Relaxed surfaces of MnGaAl2As4 (I-42m)

Miller indices refer to the conventional cell with roughly a = 5.7 Å, c = 11.4 Å. A slab's termination, or an adsorbate's site, needn't be the most stable one. Unless it was free, the lattice is the bulk crystal's, which may come from another functional.

A (103) slab (16 Al, 32 As, 8 Ga and 8 Mn atoms, net moment 36 μB), relaxed in r2SCAN:
64
Lattice="5.6464 0 0 0 20.5186 0 0 0 27.0255" pbc="T T F"
As 4.207 2.232 7.337
As 3.928 6.341 7.878
As 1.562 15.962 7.936
As 2.151 11.587 7.977
Al 5.03 4.274 8.335
Al 2.746 13.922 8.588
As 1.481 20.058 8.897
Mn 0.054 1.521 9.128
Ga 4.997 8.076 9.085
Ga 2.615 17.78 9.068
Al 2.841 1.66 9.275
As 3.985 10.351 9.315
Al 0.306 11.85 9.725
As 1.309 3.681 9.819
Mn 2.728 5.843 10.092
As 4.599 13.885 10.104
Mn 0.367 15.909 10.175
As 1.182 7.79 10.706
As 4.403 17.777 10.691
Al 0.106 19.782 10.983
As 4.279 1.288 11.292
Al 2.686 9.672 11.322
Ga 5.544 3.393 11.895
As 1.449 11.664 11.862
Ga 3.054 13.515 12.029
As 4.063 5.315 12.226
As 1.626 15.504 12.328
Al 3.031 17.462 12.722
Al 5.549 7.211 12.758
As 1.529 19.404 12.936
As 4.148 9.168 13.215
Mn 2.766 0.992 13.293
Mn 5.589 11.14 13.732
As 1.325 2.964 13.81
As 4.352 13.247 14.089
Al 2.725 4.921 14.267
Al 0.208 15.189 14.304
As 4.449 17.146 14.698
As 1.24 6.817 14.799
Ga 0.231 19.135 14.997
Ga 2.721 8.739 15.131
As 4.272 0.468 15.163
Al 5.509 2.46 15.703
As 1.456 10.844 15.734
Al 2.929 12.868 16.042
As 4.005 4.342 16.32
As 1.58 14.874 16.334
Mn 5.551 6.289 16.934
Mn 3.191 16.741 16.851
As 1.775 18.766 16.922
As 4.133 8.451 17.206
Al 3.13 0.282 17.3
As 1.162 1.781 17.71
Al 0.018 10.472 17.75
Ga 2.174 4.057 17.941
Mn 2.877 10.611 17.897
Ga 5.438 14.871 17.958
As 4.304 12.592 18.129
Al 5.569 18.729 18.438
Al 2.207 7.858 18.69
As 4.975 0.545 19.049
As 1.105 5.792 19.147
As 4.386 16.688 19.089
As 1.383 9.9 19.689

A (103) slab (8 Al, 16 As, 4 Ga and 4 Mn atoms, net moment 18 μB), relaxed in r2SCAN with the first 12 atoms held:
32
Lattice="5.6464 0 0 -2.8232 10.2593 0 0 0 26.6186" pbc="T T F"
Al 2.823 9.562 11.123
As 4.243 1.283 11.504
Ga 0 3.267 11.92
As -1.404 5.252 12.335
Al 0 7.231 12.716
As -1.42 9.198 13.106
Mn 2.823 0.936 13.513
As 1.404 2.934 13.92
Al 2.823 4.901 14.309
As 1.42 6.88 14.69
Ga 2.823 8.865 15.106
As 4.243 0.59 15.522
As 4.211 2.077 7.428
As -1.577 6.2 7.873
Al -0.531 4.125 8.324
Ga -0.295 7.715 9.126
As -1.393 9.9 9.066
Mn 0.004 1.549 9.313
Al 2.847 1.669 9.424
As 1.376 3.671 9.875
Mn 2.991 5.666 10.159
As 1.448 7.572 10.746
Al -0.039 2.539 15.888
As 4.121 4.468 16.386
Mn 0.083 6.428 16.828
As -1.182 8.564 17.024
Al 3 0.349 17.585
As 1.161 1.992 17.989
Ga 2.269 4.385 18.048
Al 2.594 8.437 18.524
As 1.322 6.378 19.04
As 4.905 0.513 19.275

A (110) slab (6 Al, 12 As, 3 Ga and 3 Mn atoms, net moment 12 μB), relaxed in r2SCAN with the first 8 atoms held:
24
Lattice="7.0327 0 0 -2.4993 6.5736 0 0 0 24.2728" pbc="T T F"
Ga 0 0 11.133
As -0.078 2.465 11.133
Mn 2.267 3.287 11.133
As 2.202 5.77 11.133
Al 3.516 0 13.129
As 3.471 2.456 13.14
Al -1.25 3.287 13.129
As -1.295 5.743 13.118
As -0.099 2.553 6.962
As 2.112 5.759 6.962
Mn 6.811 0.153 7.456
Ga 2.006 3.467 7.652
Al -1.184 3.253 9.051
Al 1.072 6.524 9.051
As 3.546 2.405 9.162
As -1.268 5.725 9.174
As -0.019 2.413 15.083
As 2.272 5.734 15.083
Ga 2.319 3.251 15.188
Mn -2.39 6.498 15.26
Al 3.255 0.242 16.627
Al 5.464 3.445 16.627
As 3.338 2.548 17.336
As -1.268 5.724 17.308

A (112) slab (8 Al, 16 As, 4 Ga and 4 Mn atoms, net moment 15 μB), relaxed in r2SCAN with the first 16 atoms held:
32
Lattice="7.0327 0 0 0 7.9853 0 0 0 24.9712" pbc="T T F"
As 2.344 0 10.436
As 5.828 2.008 10.427
As 5.828 5.978 10.427
As 2.332 3.993 10.454
Mn 0 0 11.258
Al 3.516 1.996 11.258
Ga 0 3.993 11.258
Al 3.516 5.989 11.258
As 0.065 0 13.741
As 3.561 1.985 13.714
As 0.078 3.993 13.722
As 3.561 6 13.714
Ga 4.766 0 14.544
Al 1.25 1.996 14.544
Mn 4.766 3.993 14.544
Al 1.25 5.989 14.544
As 4.711 0 6.813
As 1.187 2.022 7.431
As 4.655 3.993 7.422
As 1.187 5.963 7.431
Ga 2.576 0 7.962
Al 5.779 1.86 7.957
Mn 2.352 3.993 7.998
Al 5.779 6.125 7.957
Mn 2.46 0 16.258
Al 5.847 2.076 16.572
Al 5.847 5.909 16.572
Ga 2.341 3.993 16.962
As 4.762 0 17.131
As 1.172 1.948 17.096
As 1.172 6.037 17.096
As 4.679 3.993 17.421

A (102) slab (12 Al, 24 As, 6 Ga and 6 Mn atoms, net moment 24 μB), relaxed in r2SCAN:
48
Lattice="5.6464 0 0 0 16.1741 0 0 0 24.4191" pbc="T T F"
As 4.246 2.245 6.872
As 4.145 6.185 6.937
As 4.23 10.18 7.032
As 4.276 14.419 7.065
Mn 5.38 12.291 7.47
Al 5.336 0.297 7.703
Ga 5.332 4.222 7.668
Al 5.314 8.146 7.686
Mn 2.991 2.217 9.015
Al 2.901 6.22 9.063
Ga 2.943 10.278 9.105
Al 2.909 14.339 9.092
As 1.523 8.25 9.222
As 1.499 12.296 9.183
As 1.531 0.203 9.271
As 1.503 4.207 9.262
As 4.262 6.251 11.133
As 4.283 2.215 11.171
Al 0.039 4.251 11.243
Mn 0.059 8.284 11.232
As 4.282 10.326 11.202
Al 0.067 12.324 11.202
As 4.29 14.336 11.155
Ga 0.06 0.186 11.259
Al 2.863 2.269 13.176
As 1.46 4.305 13.248
Ga 2.883 6.334 13.16
Al 2.891 10.371 13.217
As 1.459 12.368 13.217
Mn 2.882 14.411 13.187
As 1.439 0.269 13.286
As 1.467 8.359 13.264
As 4.354 6.317 15.148
As 4.326 2.314 15.157
As 4.322 10.398 15.236
As 4.346 14.444 15.197
Al 0.086 8.356 15.327
Ga 0.12 12.417 15.314
Al 0.077 0.301 15.356
Mn 0.167 4.303 15.404
Al 2.513 6.223 16.716
Al 2.491 14.548 16.734
Ga 2.509 2.298 16.751
Mn 2.557 10.404 16.949
As 1.452 8.275 17.354
As 1.407 12.515 17.387
As 1.322 0.336 17.482
As 1.423 4.275 17.547

A (114) slab (10 Al, 20 As, 5 Ga and 5 Mn atoms, net moment 22 μB), relaxed in r2SCAN with the first 16 atoms held:
40
Lattice="7.9853 0 0 3.9926 9.8632 0 0 0 24.8262" pbc="T T F"
As 5.978 5.772 10.643
As 9.993 5.772 10.643
Al 1.996 3.315 10.655
Al 5.989 3.315 10.655
Ga 3.993 6.631 11.827
Mn 7.985 6.631 11.827
As 3.993 9.097 11.847
As 7.985 9.115 11.833
Al 1.996 0.083 12.999
Al 5.989 0.083 12.999
As 1.985 2.539 12.986
As 6 2.539 12.986
Mn 3.993 3.398 14.171
Ga 7.985 3.398 14.171
As 3.993 5.882 14.177
As 7.985 5.864 14.19
As 7.985 6.133 6.81
As 3.993 5.785 7.05
Ga 7.985 4.157 7.9
Al 5.975 6.735 8.235
Al 9.996 6.735 8.235
As 5.98 9.161 8.244
As 9.991 9.161 8.244
Mn 3.993 4.865 9.25
As 3.993 2.459 9.452
As 7.985 2.473 9.485
Mn 3.993 9.801 9.456
Ga 7.985 9.771 9.472
As 5.925 9.105 15.333
As 10.045 9.105 15.333
Al 5.94 6.637 15.378
Al 10.031 6.637 15.378
Ga 3.993 0.216 15.89
Mn 7.985 0.429 16.314
As 3.993 2.434 16.708
As 7.985 2.871 16.68
Al 2.148 3.896 17.077
Al 5.838 3.896 17.077
As 2.73 6.097 17.754
As 5.256 6.097 17.754
